Relaxed surfaces of NbN (R-3m)

Miller indices refer to the conventional cell with roughly a = 3.0 Å, c = 24.6 Å. A slab's termination, or an adsorbate's site, needn't be the most stable one. Unless it was free, the lattice is the bulk crystal's, which may come from another functional.

A (01-12) slab (15 N and 15 Nb atoms), relaxed in PBEsol with the first 10 atoms held:
30
Lattice="2.9725 0 0 0 8.3923 0 0 0 27.1046" pbc="T T F"
N 0 5.259 11.584
Nb 1.486 3.794 12.155
Nb 0 0.913 12.43
N 1.486 7.841 13
N 1.486 2.09 13.552
Nb 0 6.287 13.552
N 1.486 4.733 14.104
Nb 0 3.268 14.675
Nb 1.486 0.387 14.95
N 0 7.314 15.52
Nb 0 1.847 7.613
N 1.486 0.394 7.948
N 1.486 3.082 8.525
Nb 0 7.342 8.681
N 1.486 5.791 8.924
Nb 0 4.349 9.565
Nb 1.486 1.43 9.983
N 0 8.384 10.491
N 0 2.639 11.039
Nb 1.486 6.807 10.967
N 0 1.542 16.066
Nb 1.486 5.766 16.137
N 0 4.19 16.614
Nb 1.486 2.751 17.121
Nb 0 8.224 17.539
N 1.486 6.782 18.181
Nb 0 5.231 18.423
N 1.486 1.098 18.58
N 1.486 3.787 19.157
Nb 0 2.334 19.492

A (01-15) slab (30 N and 30 Nb atoms), relaxed in PBEsol with the first 18 atoms held:
60
Lattice="5.945 0 0 1.4863 9.2679 0 0 0 26.189" pbc="T T F"
Nb 1.486 1.291 11.072
Nb 4.459 1.291 11.072
N 2.973 8.539 11.954
N 5.945 8.539 11.954
Nb 2.973 6.52 12.835
Nb 5.945 6.52 12.835
N 1.486 4.955 12.986
N 4.459 4.955 12.986
Nb 2.973 3.309 13.095
Nb 5.945 3.309 13.095
N 1.486 1.664 13.203
N 4.459 1.664 13.203
Nb 2.973 0.099 13.354
Nb 5.945 0.099 13.354
N 1.486 7.347 14.235
N 4.459 7.347 14.235
Nb 1.486 5.328 15.117
Nb 4.459 5.328 15.117
N 4.462 1.581 7.671
N 1.463 7.33 8.314
N 4.486 7.328 8.348
Nb 5.943 8.937 8.34
N 1.488 4.062 8.444
Nb 2.974 8.795 8.444
N 4.464 4.177 8.473
Nb 2.95 5.682 8.647
Nb 5.968 5.707 8.641
Nb 3.02 2.512 8.784
Nb 5.895 2.52 8.789
N 2.971 0.465 9.707
N 5.95 0.467 9.706
Nb 1.476 7.709 10.575
Nb 4.469 7.711 10.576
Nb 1.506 4.545 10.673
Nb 4.438 4.531 10.706
N 2.974 6.183 10.69
N 5.943 6.169 10.686
N 2.962 2.878 10.913
N 5.953 2.893 10.922
N 2.983 3.74 15.276
N 5.937 3.725 15.267
N 2.971 0.435 15.499
N 5.947 0.449 15.503
Nb 1.507 2.087 15.483
Nb 4.439 2.074 15.516
Nb 2.962 8.175 15.613
Nb 5.955 8.178 15.614
N 2.974 6.154 16.482
N 5.94 6.151 16.483
Nb 2.925 4.106 17.405
Nb 5.995 4.098 17.4
Nb 2.995 0.936 17.542
Nb 5.922 0.911 17.548
N 1.481 2.441 17.716
N 4.457 2.556 17.745
Nb 4.458 7.092 17.745
Nb 1.488 6.95 17.849
N 2.945 8.558 17.841
N 5.968 8.557 17.875
N 1.483 5.038 18.518

A (01-18) slab (18 N and 18 Nb atoms), relaxed in PBEsol with the first 12 atoms held:
36
Lattice="2.9725 0 0 0 10.7056 0 0 0 25.5184" pbc="T T F"
Nb 0 0.911 11.341
N 1.486 2.472 11.527
Nb 0 4.103 11.771
N 0 9.456 11.771
N 1.486 5.734 12.016
Nb 0 7.295 12.202
Nb 1.486 9.966 13.316
N 0 0.821 13.502
Nb 1.486 2.452 13.747
N 1.486 7.805 13.747
N 0 4.083 13.991
Nb 1.486 5.644 14.178
N 1.486 6.04 7.359
Nb 0 4.492 7.652
N 0 2.152 7.929
Nb 0 7.513 7.898
N 1.486 9.152 7.939
Nb 0 0.007 8.297
Nb 1.486 2.564 9.35
N 0 4.175 9.642
Nb 1.486 5.825 9.698
N 1.486 0.418 9.803
N 0 7.429 9.974
Nb 1.486 8.973 10.204
Nb 0 8.288 15.315
N 1.486 9.832 15.544
N 0 6.137 15.715
Nb 0 0.73 15.82
N 1.486 2.38 15.876
Nb 0 3.991 16.168
Nb 1.486 6.548 17.222
N 1.486 4.403 17.589
N 0 8.109 17.579
Nb 1.486 9.747 17.62
Nb 1.486 2.063 17.866
N 0 0.515 18.159

A (10-11) slab (30 N and 30 Nb atoms), relaxed in PBEsol with the first 22 atoms held:
60
Lattice="5.945 0 0 -1.4863 8.2596 0 0 0 27.5817" pbc="T T F"
N 1.486 1.846 11.511
N 4.459 1.846 11.511
Nb 0 5.995 11.94
Nb 2.973 5.995 11.94
Nb 0 0.535 12.511
Nb 2.973 0.535 12.511
Nb 1.486 3.335 13.081
Nb 4.459 3.335 13.081
N 0 7.483 13.51
N 2.973 7.483 13.51
N 0 4.798 13.791
N 2.973 4.798 13.791
N 0 2.114 14.071
N 2.973 2.114 14.071
Nb 1.486 6.262 14.501
Nb 4.459 6.262 14.501
Nb 1.486 0.802 15.071
Nb 4.459 0.802 15.071
Nb 0 3.602 15.641
Nb 2.973 3.602 15.641
N 1.486 7.75 16.071
N 4.459 7.75 16.071
Nb 4.459 8.086 7.668
Nb 1.495 2.807 8.156
Nb 4.45 2.828 8.155
N -0.029 6.963 8.368
N 3.007 6.957 8.36
N 0.014 4.25 8.644
N 2.96 4.243 8.684
N 2.978 1.52 8.913
N -0.007 1.575 8.907
Nb 4.463 5.678 9.348
Nb 1.49 5.797 9.281
Nb 1.464 0.285 9.875
Nb 4.487 0.276 9.885
Nb 0.001 3.074 10.568
Nb 2.968 3.062 10.576
N 4.461 7.201 10.923
N 1.488 7.253 10.906
N 4.461 4.532 11.244
N 1.483 4.552 11.217
N 1.484 5.065 16.338
N 4.462 5.045 16.365
N 4.457 2.344 16.676
N 1.484 2.395 16.659
Nb -0.001 6.523 17.014
Nb 2.977 6.535 17.006
Nb 0.023 1.052 17.707
Nb 2.944 1.061 17.697
Nb 1.482 3.919 18.234
Nb 4.455 3.8 18.301
N 0.007 8.022 18.674
N 2.967 8.077 18.669
N -0.014 5.347 18.938
N 2.985 5.354 18.897
N 0.029 2.634 19.214
N 2.938 2.64 19.222
Nb 1.495 6.769 19.427
Nb 4.45 6.789 19.426
Nb 1.486 1.511 19.914
